Relaxed structures from a DFT study of InMe3 adsorbed on a free monolayer of MoS2

They can include metastable forms and reference structures, such as a clean host or a free molecule. Learned potentials proposed many of the starting structures, and made any amorphous part.

A slab (C3H9InMo16S32), relaxed in r2SCAN+rVV10 with the first atom held:
61
Lattice="12.6927 0 0 -6.3464 10.9922 0 0 0 24" pbc="T T F"
S 1.587 0.916 5
S 4.759 0.917 5
S 7.93 0.913 5.001
S 11.107 0.913 4.999
S 0.001 3.664 4.999
S 3.172 3.663 5
S 6.345 3.662 4.999
S 9.519 3.664 4.997
S -1.588 6.412 4.997
S 1.589 6.412 5.001
S 4.756 6.412 4.999
S 7.932 6.412 4.997
S -3.175 9.161 4.998
S 0.001 9.162 4.999
S 3.172 9.16 5.012
S 6.344 9.163 5.001
Mo 0 1.833 6.554
Mo 3.172 1.832 6.557
Mo 6.345 1.832 6.556
Mo 9.519 1.832 6.552
Mo -1.587 4.58 6.553
Mo 1.586 4.58 6.556
Mo 4.759 4.579 6.554
Mo 7.932 4.58 6.553
Mo -3.174 7.328 6.553
Mo -0.001 7.328 6.551
Mo 3.173 7.323 6.561
Mo 6.346 7.327 6.551
Mo -4.76 10.076 6.556
Mo -1.588 10.076 6.554
Mo 1.581 10.078 6.562
Mo 4.763 10.079 6.562
S 1.585 0.916 8.112
S 4.759 0.915 8.113
S 7.934 0.921 8.112
S 11.106 0.923 8.108
S -0.002 3.664 8.11
S 3.173 3.665 8.113
S 6.346 3.665 8.11
S 9.519 3.664 8.108
S -1.588 6.412 8.108
S 1.58 6.411 8.112
S 4.766 6.408 8.107
S 7.932 6.412 8.108
S -3.174 9.159 8.11
S -0.007 9.156 8.107
S 3.172 9.16 8.116
S 6.35 9.156 8.112
H 3.066 6.413 10.725
H 5.596 10.429 10.726
H 0.852 10.616 10.732
H 10.74 0.655 11.198
H 4.722 6.847 11.197
H 0.399 8.963 11.197
In 3.171 9.152 11.169
C 3.666 7.043 11.382
C 1.097 9.778 11.386
C 4.75 10.635 11.383
H 3.438 6.758 12.412
H 0.965 10.115 12.417
H 5.111 10.579 12.414

A slab (C3H9InMo16S32), relaxed in r2SCAN+rVV10 with the first atom held:
61
Lattice="12.6927 0 0 -6.3464 10.9922 0 0 0 24" pbc="T T F"
S 1.587 0.916 5
S 4.76 0.916 5
S 7.934 0.917 4.998
S 11.106 0.917 4.996
S 0 3.664 4.998
S 3.172 3.662 4.996
S 6.348 3.664 4.996
S 9.52 3.664 5.007
S -1.587 6.411 4.996
S 1.588 6.411 4.993
S 4.761 6.413 4.994
S 7.934 6.411 4.998
S -3.172 9.16 5
S -0.001 9.163 4.995
S 3.173 9.16 4.993
S 6.35 9.16 4.996
Mo 4.759 4.581 6.548
Mo 0.002 7.329 6.548
Mo 3.174 7.328 6.549
Mo 4.761 10.075 6.548
Mo 0 1.832 6.554
Mo 3.174 1.832 6.555
Mo 6.348 1.833 6.554
Mo 9.52 1.827 6.556
Mo -1.581 4.583 6.556
Mo 1.588 4.58 6.551
Mo 7.929 4.583 6.556
Mo -3.172 7.327 6.554
Mo 6.347 7.328 6.551
Mo -4.759 10.076 6.555
Mo -1.585 10.076 6.555
Mo 1.587 10.076 6.551
S 1.586 0.916 8.111
S 4.761 0.917 8.111
S 7.933 0.912 8.11
S 11.108 0.908 8.103
S 0.005 3.666 8.11
S 3.174 3.666 8.107
S 6.34 3.667 8.104
S 9.521 3.664 8.11
S -1.58 6.417 8.104
S 1.588 6.413 8.105
S 4.759 6.412 8.105
S 7.93 6.415 8.111
S -3.172 9.159 8.111
S 0.002 9.159 8.107
S 3.175 9.159 8.105
S 6.345 9.16 8.107
H 7.174 2.224 10.741
H -3.244 6.406 10.747
H -0.758 2.35 10.754
H 10.694 1.142 11.148
In 9.517 3.659 11.154
H 6.75 3.899 11.154
H -1.58 5.933 11.15
C 11.064 2.142 11.375
C 7.431 3.076 11.372
C -2.632 5.756 11.373
H 11.386 2.159 12.42
H 7.285 2.777 12.413
H -2.813 6.029 12.416

The free adsorbate (C3H9In), relaxed in r2SCAN+rVV10:
13
C3H9In
In 0 0.001 -0.011
C 1.581 1.485 -0.001
H 2.162 1.395 0.919
H 1.192 2.5 -0.069
H 2.264 1.312 -0.834
C 0.495 -2.111 -0.007
H 1.568 -2.28 -0.086
H -0.005 -2.616 -0.834
H 0.139 -2.569 0.918
C -2.077 0.626 -0.003
H -2.29 1.178 0.915
H -2.27 1.299 -0.84
H -2.759 -0.221 -0.067
